Relaxed surfaces of BGe4Fe21As3 (P-3m1)

Miller indices refer to the conventional cell with roughly a = 5.2 Å, c = 14.8 Å. A slab's termination, or an adsorbate's site, needn't be the most stable one. Unless it was free, the lattice is the bulk crystal's, which may come from another functional.

A (0001) slab (3 As, 1 B, 21 Fe and 4 Ge atoms, net moment 56.4 μB), relaxed in r2SCAN with the first 13 atoms held:
29
Lattice="5.247 0 0 -2.6235 4.544 0 0 0 27.0383" pbc="T T F"
As 0 3.029 5.61
Fe 1.34 0.773 5.891
Fe 3.907 0.773 5.891
Fe 2.623 2.997 5.891
Fe -1.303 2.277 7.929
Fe 1.303 2.277 7.929
Fe 0 4.534 7.929
Ge 0 0 7.954
Fe 0 1.6 10.022
Fe -1.238 3.744 10.022
Fe 1.238 3.744 10.022
Ge 2.623 1.515 10.095
B 0 0 11.199
Ge 0 3.029 12.305
Fe 1.382 0.798 12.376
Fe 3.864 0.798 12.376
Fe 2.623 2.948 12.376
Ge 0 0 14.475
Fe -1.301 2.278 14.455
Fe 1.301 2.278 14.455
Fe 0 4.532 14.455
As 2.623 1.515 16.556
Fe 0 1.576 16.578
Fe -1.258 3.756 16.578
Fe 1.258 3.756 16.578
Fe -1.288 2.285 18.654
Fe 1.288 2.285 18.654
Fe 0 4.517 18.654
As 0 0 18.866

A (0001) slab (3 As, 1 B, 21 Fe and 4 Ge atoms, net moment 56.4 μB), relaxed in r2SCAN with the first 16 atoms held:
29
Lattice="5.247 0 0 -2.6235 4.544 0 0 0 27.0383" pbc="T T F"
As 0 0 5.669
Fe -1.288 2.286 5.882
Fe 1.288 2.286 5.882
Fe 0 4.517 5.882
As 2.623 1.515 7.979
Fe 0 1.578 7.959
Fe -1.257 3.755 7.959
Fe 1.257 3.755 7.959
Ge 0 0 10.052
Fe -1.305 2.276 10.085
Fe 1.305 2.276 10.085
Fe 0 4.536 10.085
Fe 1.386 0.8 12.162
Fe 3.861 0.8 12.162
Fe 2.623 2.944 12.162
Ge 0 3.029 12.235
B 0 0 13.333
Ge 2.623 1.515 14.486
Fe 0 1.605 14.499
Fe -1.233 3.741 14.499
Fe 1.233 3.741 14.499
Ge 0 0 16.572
Fe -1.299 2.279 16.608
Fe 1.299 2.279 16.608
Fe 0 4.53 16.608
Fe 1.338 0.773 18.643
Fe 3.909 0.773 18.643
Fe 2.623 2.999 18.643
As 0 3.029 18.928

A (0001) slab with H added as an adsorbate (9 As, 3 B, 63 Fe, 12 Ge and 1 H atoms, net moment 169.7 μB), relaxed in r2SCAN with the first 39 atoms held:
88
Lattice="0 9.088 0 -7.8704 4.544 0 0 0 27.0383" pbc="T T F"
As -5.247 3.029 5.61
As 0 3.029 5.61
As -2.623 7.573 5.61
Fe -1.34 0.773 5.891
Fe -2.623 2.997 5.891
Fe -6.531 5.317 5.891
Fe -3.963 5.317 5.891
Fe -1.284 5.317 5.891
Fe -5.247 7.541 5.891
Fe 0 7.541 5.891
Fe -6.587 9.861 5.891
Fe -3.907 9.861 5.891
Fe -3.944 2.277 7.929
Fe -1.303 2.277 7.929
Fe -5.247 4.534 7.929
Fe 0 4.534 7.929
Fe -6.568 6.821 7.929
Fe -3.926 6.821 7.929
Fe -1.321 6.821 7.929
Fe -2.623 9.078 7.929
Fe -6.55 11.365 7.929
Ge 0 0 7.954
Ge -2.623 4.544 7.954
Ge -5.247 9.088 7.954
Fe 0 1.6 10.022
Fe -6.485 3.744 10.022
Fe -4.009 3.744 10.022
Fe -1.238 3.744 10.022
Fe -2.623 6.144 10.022
Fe -6.633 8.288 10.022
Fe -3.861 8.288 10.022
Fe -1.386 8.288 10.022
Fe -5.247 10.688 10.022
Ge -2.623 1.515 10.095
Ge -5.247 6.059 10.095
Ge 0 6.059 10.095
B 0 0 11.199
B -2.623 4.544 11.199
B -5.247 9.088 11.199
Ge -5.248 3.03 12.306
Ge 0 3.03 12.306
Ge -2.624 7.573 12.306
Fe -1.381 0.797 12.377
Fe -2.624 2.95 12.377
Fe -6.487 5.341 12.381
Fe -4.005 5.344 12.381
Fe -1.242 5.344 12.381
Fe -5.249 7.492 12.381
Fe -6.63 9.884 12.381
Fe -3.867 9.886 12.377
Fe -7.869 12.036 12.381
Fe -3.946 2.278 14.445
Fe -1.303 2.278 14.445
Fe -2.624 9.077 14.445
Ge 0 0 14.48
Fe -5.244 4.53 14.463
Ge -2.624 4.546 14.48
Fe -0.004 4.531 14.463
Fe -6.574 6.82 14.463
Fe -3.926 6.826 14.463
Fe -1.323 6.827 14.463
Ge -5.249 9.088 14.48
Fe -6.546 11.364 14.463
As -2.625 1.515 16.517
Fe -0.013 1.58 16.592
Fe -3.986 3.745 16.591
Fe -1.263 3.745 16.592
Fe -6.516 3.762 16.575
As -5.248 6.059 16.553
Fe -2.625 6.109 16.575
As -0.001 6.06 16.553
Fe -6.603 8.306 16.575
Fe -3.874 8.31 16.592
Fe -1.375 8.309 16.592
Fe -5.236 10.668 16.591
Fe -5.209 4.497 18.636
Fe -0.042 4.497 18.635
Fe -6.622 6.806 18.636
Fe -3.915 6.876 18.635
Fe -1.335 6.876 18.636
Fe -6.499 11.35 18.636
Fe -3.932 2.27 18.708
Fe -1.319 2.27 18.709
Fe -2.626 9.096 18.709
As -7.801 4.504 18.849
As -2.625 4.628 18.85
As -5.32 9.048 18.85
H -2.626 1.516 19.68

A (0001) slab with H added as an adsorbate (9 As, 3 B, 63 Fe, 12 Ge and 1 H atoms, net moment 169.2 μB), relaxed in r2SCAN with the first 48 atoms held:
88
Lattice="0 9.088 0 -7.8704 4.544 0 0 0 27.0383" pbc="T T F"
As 0 0 5.669
As -2.623 4.544 5.669
As -5.247 9.088 5.669
Fe -3.959 2.286 5.882
Fe -1.288 2.286 5.882
Fe -5.247 4.517 5.882
Fe 0 4.517 5.882
Fe -6.582 6.83 5.882
Fe -3.912 6.83 5.882
Fe -1.335 6.83 5.882
Fe -2.623 9.061 5.882
Fe -6.535 11.374 5.882
As -2.623 1.515 7.979
Fe 0 1.578 7.959
Fe -6.504 3.755 7.959
Fe -3.99 3.755 7.959
Fe -1.257 3.755 7.959
As -5.247 6.059 7.979
Fe -2.623 6.122 7.959
As 0 6.059 7.979
Fe -6.613 8.299 7.959
Fe -3.881 8.299 7.959
Fe -1.366 8.299 7.959
Fe -5.247 10.666 7.959
Ge 0 0 10.052
Fe -3.942 2.276 10.085
Fe -1.305 2.276 10.085
Fe -5.247 4.536 10.085
Ge -2.623 4.544 10.052
Fe 0 4.536 10.085
Fe -6.565 6.82 10.085
Fe -3.929 6.82 10.085
Fe -1.318 6.82 10.085
Ge -5.247 9.088 10.052
Fe -2.623 9.08 10.085
Fe -6.552 11.364 10.085
Fe -1.386 0.8 12.162
Fe -2.623 2.944 12.162
Ge -5.247 3.029 12.235
Ge 0 3.029 12.235
Fe -6.485 5.344 12.162
Fe -4.009 5.344 12.162
Fe -1.238 5.344 12.162
Fe -5.247 7.488 12.162
Fe 0 7.488 12.162
Ge -2.623 7.573 12.235
Fe -6.633 9.888 12.162
Fe -3.861 9.888 12.162
B 0 0 13.335
B -2.623 4.544 13.334
B -5.247 9.088 13.334
Ge -2.632 1.52 14.482
Fe 0 1.608 14.498
Fe -6.478 3.74 14.498
Fe -1.24 3.726 14.499
Fe -4.023 3.755 14.499
Ge 0 6.049 14.482
Ge -5.238 6.064 14.482
Fe -2.607 6.151 14.499
Fe -6.63 8.27 14.499
Fe -3.847 8.299 14.499
Fe -1.392 8.284 14.498
Fe -5.264 10.695 14.499
Ge 0 0 16.554
Fe -3.961 2.287 16.594
Fe -1.302 2.26 16.619
Fe -5.262 4.542 16.619
Ge -2.623 4.544 16.571
Fe 0 4.514 16.594
Fe -6.568 6.804 16.619
Fe -3.91 6.831 16.594
Fe -1.306 6.83 16.619
Ge -5.247 9.088 16.571
Fe -2.608 9.086 16.619
Fe -6.564 11.374 16.619
Fe -2.586 2.972 18.62
Fe -4.003 5.298 18.62
Fe -1.281 5.362 18.62
Fe -5.284 7.516 18.62
Fe -3.867 9.842 18.62
Fe -6.59 9.906 18.62
Fe -1.297 0.749 18.694
Fe -6.574 5.293 18.694
Fe 0 7.591 18.694
As -5.174 2.987 18.898
As 0 3.114 18.898
As -2.697 7.531 18.898
H 0 0 19.675

A (0001) slab with H added as an adsorbate (9 As, 3 B, 63 Fe, 12 Ge and 1 H atoms, net moment 169.6 μB), relaxed in r2SCAN with the first 48 atoms held:
88
Lattice="0 9.088 0 -7.8704 4.544 0 0 0 27.0383" pbc="T T F"
As 0 0 5.669
As -2.623 4.544 5.669
As -5.247 9.088 5.669
Fe -3.959 2.286 5.882
Fe -1.288 2.286 5.882
Fe -5.247 4.517 5.882
Fe 0 4.517 5.882
Fe -6.582 6.83 5.882
Fe -3.912 6.83 5.882
Fe -1.335 6.83 5.882
Fe -2.623 9.061 5.882
Fe -6.535 11.374 5.882
As -2.623 1.515 7.979
Fe 0 1.578 7.959
Fe -6.504 3.755 7.959
Fe -3.99 3.755 7.959
Fe -1.257 3.755 7.959
As -5.247 6.059 7.979
Fe -2.623 6.122 7.959
As 0 6.059 7.979
Fe -6.613 8.299 7.959
Fe -3.881 8.299 7.959
Fe -1.366 8.299 7.959
Fe -5.247 10.666 7.959
Ge 0 0 10.052
Fe -3.942 2.276 10.085
Fe -1.305 2.276 10.085
Fe -5.247 4.536 10.085
Ge -2.623 4.544 10.052
Fe 0 4.536 10.085
Fe -6.565 6.82 10.085
Fe -3.929 6.82 10.085
Fe -1.318 6.82 10.085
Ge -5.247 9.088 10.052
Fe -2.623 9.08 10.085
Fe -6.552 11.364 10.085
Fe -1.386 0.8 12.162
Fe -2.623 2.944 12.162
Ge -5.247 3.029 12.235
Ge 0 3.029 12.235
Fe -6.485 5.344 12.162
Fe -4.009 5.344 12.162
Fe -1.238 5.344 12.162
Fe -5.247 7.488 12.162
Fe 0 7.488 12.162
Ge -2.623 7.573 12.235
Fe -6.633 9.888 12.162
Fe -3.861 9.888 12.162
B -7.847 4.558 13.336
B -2.647 4.558 13.336
B -5.247 9.061 13.336
Fe -1.239 3.745 14.446
Fe -1.384 8.289 14.446
Fe -5.247 10.687 14.446
Ge -2.623 1.515 14.454
Fe -6.468 3.749 14.526
Fe -4.026 3.749 14.526
Ge -5.247 6.059 14.548
Ge 0 6.059 14.454
Fe -7.858 6.156 14.526
Fe -2.636 6.156 14.526
Fe -6.637 8.271 14.526
Fe -3.857 8.271 14.526
Fe -1.32 2.303 16.572
Fe -0.031 4.535 16.572
Ge -7.844 4.56 16.583
Ge -2.65 4.56 16.583
Fe -1.304 6.847 16.572
Ge -5.247 9.057 16.583
Fe -2.592 9.079 16.572
Fe -6.535 11.338 16.572
Fe -3.958 11.338 16.572
Fe -5.247 4.518 16.693
Fe -6.582 6.829 16.693
Fe -3.912 6.829 16.693
Fe -1.295 0.81 18.595
Fe -2.677 3.017 18.595
Fe -1.328 5.354 18.595
Fe -6.596 9.805 18.595
Fe -3.898 9.805 18.595
Fe -7.816 12.105 18.595
Fe -6.503 5.334 18.761
Fe -3.991 5.334 18.761
Fe -5.247 7.509 18.761
As -0.088 3.08 18.909
As -2.535 7.624 18.909
As -5.247 12.015 18.909
H -5.247 6.058 19.815

A (0001) slab with S added as an adsorbate (9 As, 3 B, 63 Fe, 12 Ge and 1 S atoms, net moment 170.2 μB), relaxed in r2SCAN with the first 39 atoms held:
88
Lattice="0 9.088 0 -7.8704 4.544 0 0 0 27.0383" pbc="T T F"
As -5.247 3.029 5.61
As 0 3.029 5.61
As -2.623 7.573 5.61
Fe -1.34 0.773 5.891
Fe -2.623 2.997 5.891
Fe -6.531 5.317 5.891
Fe -3.963 5.317 5.891
Fe -1.284 5.317 5.891
Fe -5.247 7.541 5.891
Fe 0 7.541 5.891
Fe -6.587 9.861 5.891
Fe -3.907 9.861 5.891
Fe -3.944 2.277 7.929
Fe -1.303 2.277 7.929
Fe -5.247 4.534 7.929
Fe 0 4.534 7.929
Fe -6.568 6.821 7.929
Fe -3.926 6.821 7.929
Fe -1.321 6.821 7.929
Fe -2.623 9.078 7.929
Fe -6.55 11.365 7.929
Ge 0 0 7.954
Ge -2.623 4.544 7.954
Ge -5.247 9.088 7.954
Fe 0 1.6 10.022
Fe -6.485 3.744 10.022
Fe -4.009 3.744 10.022
Fe -1.238 3.744 10.022
Fe -2.623 6.144 10.022
Fe -6.633 8.288 10.022
Fe -3.861 8.288 10.022
Fe -1.386 8.288 10.022
Fe -5.247 10.688 10.022
Ge -2.623 1.515 10.095
Ge -5.247 6.059 10.095
Ge 0 6.059 10.095
B 0 0 11.199
B -2.623 4.544 11.199
B -5.247 9.088 11.199
Ge -5.247 3.033 12.302
Ge -7.867 7.571 12.302
Ge -2.627 7.571 12.302
Fe -2.618 2.946 12.378
Fe -6.49 5.341 12.376
Fe -4.004 5.341 12.376
Fe -1.237 5.338 12.378
Fe -5.247 7.494 12.376
Fe -0.006 7.49 12.378
Fe -6.628 9.892 12.378
Fe -3.866 9.892 12.378
Fe -1.386 9.882 12.378
Fe -5.247 4.545 14.444
Fe -6.558 6.816 14.444
Fe -3.936 6.816 14.444
Fe -3.946 2.289 14.453
Fe -1.292 2.273 14.453
Ge -2.621 4.543 14.479
Fe -1.332 6.817 14.453
Fe -7.861 9.07 14.453
Ge -5.247 9.09 14.479
Fe -2.633 9.07 14.453
Ge -0.002 9.087 14.479
Fe -6.548 11.377 14.453
As -2.623 1.515 16.527
As 0 6.059 16.527
Fe -6.493 3.764 16.586
Fe -4.001 3.764 16.586
Fe -1.271 3.763 16.563
Fe -7.857 6.127 16.586
As -5.247 6.059 16.572
Fe -2.637 6.127 16.586
Fe -6.611 8.285 16.586
Fe -3.883 8.285 16.586
Fe -1.352 8.307 16.563
Fe -5.247 10.65 16.563
Fe -1.233 2.239 18.615
Fe -3.946 2.357 18.615
Fe -1.391 6.783 18.615
Fe -7.803 9.036 18.615
Fe -2.691 9.036 18.615
Fe -6.547 11.445 18.615
Fe -5.247 4.521 18.806
As -2.503 4.474 18.802
Fe -6.579 6.828 18.806
Fe -3.915 6.828 18.806
As -0.121 9.018 18.802
As -5.247 9.228 18.802
S -5.247 6.058 20.502

A (0001) slab with S added as an adsorbate (9 As, 3 B, 63 Fe, 12 Ge and 1 S atoms, net moment 169 μB), relaxed in r2SCAN with the first 48 atoms held:
88
Lattice="0 9.088 0 -7.8704 4.544 0 0 0 27.0383" pbc="T T F"
As 0 0 5.669
As -2.623 4.544 5.669
As -5.247 9.088 5.669
Fe -3.959 2.286 5.882
Fe -1.288 2.286 5.882
Fe -5.247 4.517 5.882
Fe 0 4.517 5.882
Fe -6.582 6.83 5.882
Fe -3.912 6.83 5.882
Fe -1.335 6.83 5.882
Fe -2.623 9.061 5.882
Fe -6.535 11.374 5.882
As -2.623 1.515 7.979
Fe 0 1.578 7.959
Fe -6.504 3.755 7.959
Fe -3.99 3.755 7.959
Fe -1.257 3.755 7.959
As -5.247 6.059 7.979
Fe -2.623 6.122 7.959
As 0 6.059 7.979
Fe -6.613 8.299 7.959
Fe -3.881 8.299 7.959
Fe -1.366 8.299 7.959
Fe -5.247 10.666 7.959
Ge 0 0 10.052
Fe -3.942 2.276 10.085
Fe -1.305 2.276 10.085
Fe -5.247 4.536 10.085
Ge -2.623 4.544 10.052
Fe 0 4.536 10.085
Fe -6.565 6.82 10.085
Fe -3.929 6.82 10.085
Fe -1.318 6.82 10.085
Ge -5.247 9.088 10.052
Fe -2.623 9.08 10.085
Fe -6.552 11.364 10.085
Fe -1.386 0.8 12.162
Fe -2.623 2.944 12.162
Ge -5.247 3.029 12.235
Ge 0 3.029 12.235
Fe -6.485 5.344 12.162
Fe -4.009 5.344 12.162
Fe -1.238 5.344 12.162
Fe -5.247 7.488 12.162
Fe 0 7.488 12.162
Ge -2.623 7.573 12.235
Fe -6.633 9.888 12.162
Fe -3.861 9.888 12.162
B 0 0 13.34
B -2.623 4.544 13.333
B -5.247 9.088 13.34
Fe -0.041 1.616 14.486
Fe -3.999 3.75 14.518
Fe -1.248 3.75 14.518
Fe -6.45 3.771 14.486
Ge -5.26 6.066 14.47
Fe -2.623 6.132 14.518
Fe -3.868 8.244 14.486
Fe -1.379 8.244 14.486
Fe -6.667 8.315 14.486
Ge -7.857 10.61 14.47
Ge -2.623 10.587 14.47
Fe -5.206 10.704 14.486
Ge 0 0 16.55
Fe -3.922 2.289 16.619
Fe -1.325 2.289 16.619
Fe -5.225 4.547 16.619
Ge -2.623 4.544 16.632
Fe -0.022 4.547 16.619
Fe -6.586 6.832 16.567
Fe -3.927 6.796 16.619
Fe -1.32 6.796 16.619
Ge -5.247 9.088 16.55
Fe -2.623 9.056 16.567
Fe -6.531 11.376 16.567
Fe -1.329 0.835 18.598
Fe -6.483 5.277 18.598
Fe -5.188 7.52 18.598
Fe -0.059 7.52 18.598
Fe -6.635 9.821 18.598
Fe -3.918 9.923 18.598
Fe -2.623 3.007 18.784
Fe -3.955 5.313 18.784
Fe -1.292 5.313 18.784
As -7.741 7.498 18.841
As -2.623 7.723 18.841
As -5.377 12.042 18.841
S -2.623 4.544 20.474

A (0001) slab with S added as an adsorbate (9 As, 3 B, 63 Fe, 12 Ge and 1 S atoms, net moment 169.4 μB), relaxed in r2SCAN with the first 48 atoms held:
88
Lattice="0 9.088 0 -7.8704 4.544 0 0 0 27.0383" pbc="T T F"
As 0 0 5.669
As -2.623 4.544 5.669
As -5.247 9.088 5.669
Fe -3.959 2.286 5.882
Fe -1.288 2.286 5.882
Fe -5.247 4.517 5.882
Fe 0 4.517 5.882
Fe -6.582 6.83 5.882
Fe -3.912 6.83 5.882
Fe -1.335 6.83 5.882
Fe -2.623 9.061 5.882
Fe -6.535 11.374 5.882
As -2.623 1.515 7.979
Fe 0 1.578 7.959
Fe -6.504 3.755 7.959
Fe -3.99 3.755 7.959
Fe -1.257 3.755 7.959
As -5.247 6.059 7.979
Fe -2.623 6.122 7.959
As 0 6.059 7.979
Fe -6.613 8.299 7.959
Fe -3.881 8.299 7.959
Fe -1.366 8.299 7.959
Fe -5.247 10.666 7.959
Ge 0 0 10.052
Fe -3.942 2.276 10.085
Fe -1.305 2.276 10.085
Fe -5.247 4.536 10.085
Ge -2.623 4.544 10.052
Fe 0 4.536 10.085
Fe -6.565 6.82 10.085
Fe -3.929 6.82 10.085
Fe -1.318 6.82 10.085
Ge -5.247 9.088 10.052
Fe -2.623 9.08 10.085
Fe -6.552 11.364 10.085
Fe -1.386 0.8 12.162
Fe -2.623 2.944 12.162
Ge -5.247 3.029 12.235
Ge 0 3.029 12.235
Fe -6.485 5.344 12.162
Fe -4.009 5.344 12.162
Fe -1.238 5.344 12.162
Fe -5.247 7.488 12.162
Fe 0 7.488 12.162
Ge -2.623 7.573 12.235
Fe -6.633 9.888 12.162
Fe -3.861 9.888 12.162
B -7.844 4.559 13.339
B -2.65 4.559 13.339
B -5.247 9.058 13.339
Ge -2.623 1.515 14.435
Fe -1.234 3.742 14.422
Ge 0 6.059 14.435
Fe -1.39 8.286 14.422
Fe -5.247 10.693 14.422
Fe -6.463 3.765 14.533
Fe -4.031 3.765 14.533
Fe -7.841 6.153 14.533
Fe -2.653 6.153 14.533
Fe -6.625 8.258 14.533
Fe -3.868 8.258 14.533
Ge -5.247 6.059 14.586
Fe -1.328 2.309 16.545
Fe -0.04 4.539 16.545
Fe -1.295 6.853 16.545
Fe -2.583 9.083 16.545
Fe -6.535 11.327 16.545
Fe -3.959 11.327 16.545
Ge -7.837 4.563 16.583
Ge -2.657 4.563 16.583
Ge -5.247 9.049 16.583
Fe -5.247 4.506 16.741
Fe -6.591 6.835 16.741
Fe -3.903 6.835 16.741
Fe -1.282 0.853 18.577
Fe -2.721 3.007 18.577
Fe -1.341 5.397 18.577
Fe -6.626 9.772 18.577
Fe -3.867 9.772 18.577
Fe -7.773 12.095 18.577
Fe -6.59 5.283 18.792
Fe -3.904 5.283 18.792
Fe -5.247 7.609 18.792
As -0.198 3.144 18.873
As -2.425 7.688 18.873
As -5.247 11.888 18.873
S -5.246 6.058 20.466

A (0001) slab (9 As, 3 B, 63 Fe and 12 Ge atoms, net moment 169.4 μB), relaxed in r2SCAN with the first 39 atoms held:
87
Lattice="0 9.088 0 -7.8704 4.544 0 0 0 27.0383" pbc="T T F"
As -5.247 3.029 5.61
As 0 3.029 5.61
As -2.623 7.573 5.61
Fe -1.34 0.773 5.891
Fe -2.623 2.997 5.891
Fe -6.531 5.317 5.891
Fe -3.963 5.317 5.891
Fe -1.284 5.317 5.891
Fe -5.247 7.541 5.891
Fe 0 7.541 5.891
Fe -6.587 9.861 5.891
Fe -3.907 9.861 5.891
Fe -3.944 2.277 7.929
Fe -1.303 2.277 7.929
Fe -5.247 4.534 7.929
Fe 0 4.534 7.929
Fe -6.568 6.821 7.929
Fe -3.926 6.821 7.929
Fe -1.321 6.821 7.929
Fe -2.623 9.078 7.929
Fe -6.55 11.365 7.929
Ge 0 0 7.954
Ge -2.623 4.544 7.954
Ge -5.247 9.088 7.954
Fe 0 1.6 10.022
Fe -6.485 3.744 10.022
Fe -4.009 3.744 10.022
Fe -1.238 3.744 10.022
Fe -2.623 6.144 10.022
Fe -6.633 8.288 10.022
Fe -3.861 8.288 10.022
Fe -1.386 8.288 10.022
Fe -5.247 10.688 10.022
Ge -2.623 1.515 10.095
Ge -5.247 6.059 10.095
Ge 0 6.059 10.095
B 0 0 11.199
B -2.623 4.544 11.199
B -5.247 9.088 11.199
Ge -5.247 3.029 12.305
Ge 0 3.029 12.305
Ge -2.623 7.573 12.305
Fe -1.383 0.798 12.377
Fe -2.623 2.947 12.377
Fe -6.488 5.342 12.378
Fe -4.006 5.342 12.378
Fe -1.24 5.342 12.377
Fe -5.247 7.492 12.378
Fe 0 7.491 12.377
Fe -6.63 9.887 12.377
Fe -3.864 9.887 12.377
Fe -3.946 2.279 14.457
Fe -1.301 2.278 14.457
Ge -7.869 4.545 14.476
Fe -5.247 4.535 14.455
Ge -2.625 4.545 14.476
Fe 0.001 4.532 14.457
Fe -6.566 6.82 14.455
Fe -3.927 6.82 14.455
Fe -1.323 6.822 14.457
Ge -5.247 9.086 14.476
Fe -2.624 9.076 14.457
Fe -6.548 11.367 14.457
As -2.623 1.515 16.557
Fe -6.505 3.759 16.582
Fe -3.989 3.759 16.582
Fe -1.257 3.755 16.572
Fe -7.868 6.119 16.582
As -5.247 6.059 16.558
Fe -2.626 6.119 16.582
As 0 6.059 16.557
Fe -6.609 8.298 16.582
Fe -3.885 8.298 16.582
Fe -1.366 8.299 16.572
Fe -5.247 10.666 16.572
Fe -3.963 2.297 18.648
Fe -1.276 2.284 18.648
Fe -1.347 6.828 18.648
Fe -7.863 9.051 18.648
Fe -2.631 9.051 18.648
Fe -6.531 11.385 18.648
Fe -5.247 4.537 18.67
Fe -6.565 6.82 18.67
Fe -3.929 6.82 18.67
As -2.618 4.541 18.861
As -5.247 9.095 18.861
As -0.006 9.085 18.861
